Relaxed surfaces of Zr6Sn2O (P4/mnc)

Miller indices refer to the conventional cell with roughly a = 6.2 Å, c = 9.6 Å. A slab's termination, or an adsorbate's site, needn't be the most stable one. Unless it was free, the lattice is the bulk crystal's, which may come from another functional.

A (101) slab with H added as an adsorbate (HO4Sn8Zr24), relaxed in r2SCAN with the first 27 atoms held:
37
Lattice="6.1339 0 0 0 11.3947 0 0 0 25.3387" pbc="T T F"
O 2.774 2.483 6.709
Sn 3.099 9.91 7.205
Zr 0.968 1.669 7.366
Sn 6.015 4.605 7.595
Zr 1.485 7.37 7.562
Zr 0.054 10.018 7.551
Zr 4.087 1.292 7.713
Zr 2.894 4.321 7.701
Zr 4.478 7.195 7.781
Zr 1.935 0.084 9.783
Zr 0.22 2.843 10.082
Zr 1.58 5.743 10.094
Sn 0.057 8.431 10.097
Zr 3.119 8.467 10.115
Zr 5.065 11.288 10.14
Sn 3.312 2.82 10.263
Zr 4.62 5.593 10.337
O 3.286 10.564 11.261
O 0.219 4.715 11.578
Zr 1.553 9.686 12.501
Sn 0.245 1.065 12.576
Zr 1.998 3.991 12.698
Zr 0.052 6.812 12.723
Sn 3.124 6.848 12.742
Zr 4.647 9.536 12.744
Zr 3.287 1.041 12.757
Zr 5.002 3.8 13.055
Zr 1.436 8.086 15.035
Zr 0.997 2.61 15.119
Zr 4.528 7.93 15.245
Sn 2.945 10.684 15.237
Zr 5.931 10.953 15.185
Zr 3.14 5.263 15.294
Zr 4.005 2.215 15.469
Sn 0.043 5.389 15.648
O 5.818 1.41 16.118
H 6.084 9.114 16.147

A (101) slab with H added as an adsorbate (HO4Sn8Zr24), relaxed in r2SCAN with the first 27 atoms held:
37
Lattice="6.1339 0 0 0 11.3947 0 0 0 25.3387" pbc="T T F"
O 2.774 2.483 6.709
Sn 3.099 9.91 7.205
Zr 0.968 1.669 7.366
Sn 6.015 4.605 7.595
Zr 1.485 7.37 7.562
Zr 0.054 10.018 7.551
Zr 4.087 1.292 7.713
Zr 2.894 4.321 7.701
Zr 4.478 7.195 7.781
Zr 1.935 0.084 9.783
Zr 0.22 2.843 10.082
Zr 1.58 5.743 10.094
Sn 0.057 8.431 10.097
Zr 3.119 8.467 10.115
Zr 5.065 11.288 10.14
Sn 3.312 2.82 10.263
Zr 4.62 5.593 10.337
O 3.286 10.564 11.261
O 0.219 4.715 11.578
Zr 1.553 9.686 12.501
Sn 0.245 1.065 12.576
Zr 1.998 3.991 12.698
Zr 0.052 6.812 12.723
Sn 3.124 6.848 12.742
Zr 4.647 9.536 12.744
Zr 3.287 1.041 12.757
Zr 5.002 3.8 13.055
Zr 1.085 2.567 15.115
Zr 1.543 8.024 15.101
Zr 6.052 10.929 15.135
Sn 3.011 10.659 15.244
Zr 3.118 5.246 15.314
Zr 4.598 7.948 15.269
Zr 4.102 2.157 15.48
Sn 0.043 5.34 15.578
O 5.915 1.375 16.134
H 3 7.1 16.307

A (101) slab with N added as an adsorbate (NO4Sn8Zr24), relaxed in r2SCAN with the first 27 atoms held:
37
Lattice="6.1339 0 0 0 11.3947 0 0 0 25.3387" pbc="T T F"
O 2.774 2.483 6.709
Sn 3.099 9.91 7.205
Zr 0.968 1.669 7.366
Sn 6.015 4.605 7.595
Zr 1.485 7.37 7.562
Zr 0.054 10.018 7.551
Zr 4.087 1.292 7.713
Zr 2.894 4.321 7.701
Zr 4.478 7.195 7.781
Zr 1.935 0.084 9.783
Zr 0.22 2.843 10.082
Zr 1.58 5.743 10.094
Sn 0.057 8.431 10.097
Zr 3.119 8.467 10.115
Zr 5.065 11.288 10.14
Sn 3.312 2.82 10.263
Zr 4.62 5.593 10.337
O 3.286 10.564 11.261
O 0.219 4.715 11.578
Zr 1.553 9.686 12.501
Sn 0.245 1.065 12.576
Zr 1.998 3.991 12.698
Zr 0.052 6.812 12.723
Sn 3.124 6.848 12.742
Zr 4.647 9.536 12.744
Zr 3.287 1.041 12.757
Zr 5.002 3.8 13.055
Zr 1.608 8.021 15.095
Zr 0.086 10.85 15.134
Zr 1.225 2.599 15.277
Zr 4.731 7.903 15.268
Sn 3.144 10.583 15.267
Zr 3.21 5.075 15.398
Sn 0.136 5.34 15.491
Zr 4.233 1.97 15.584
O 6.104 1.258 16.18
N 2.897 3.272 16.302
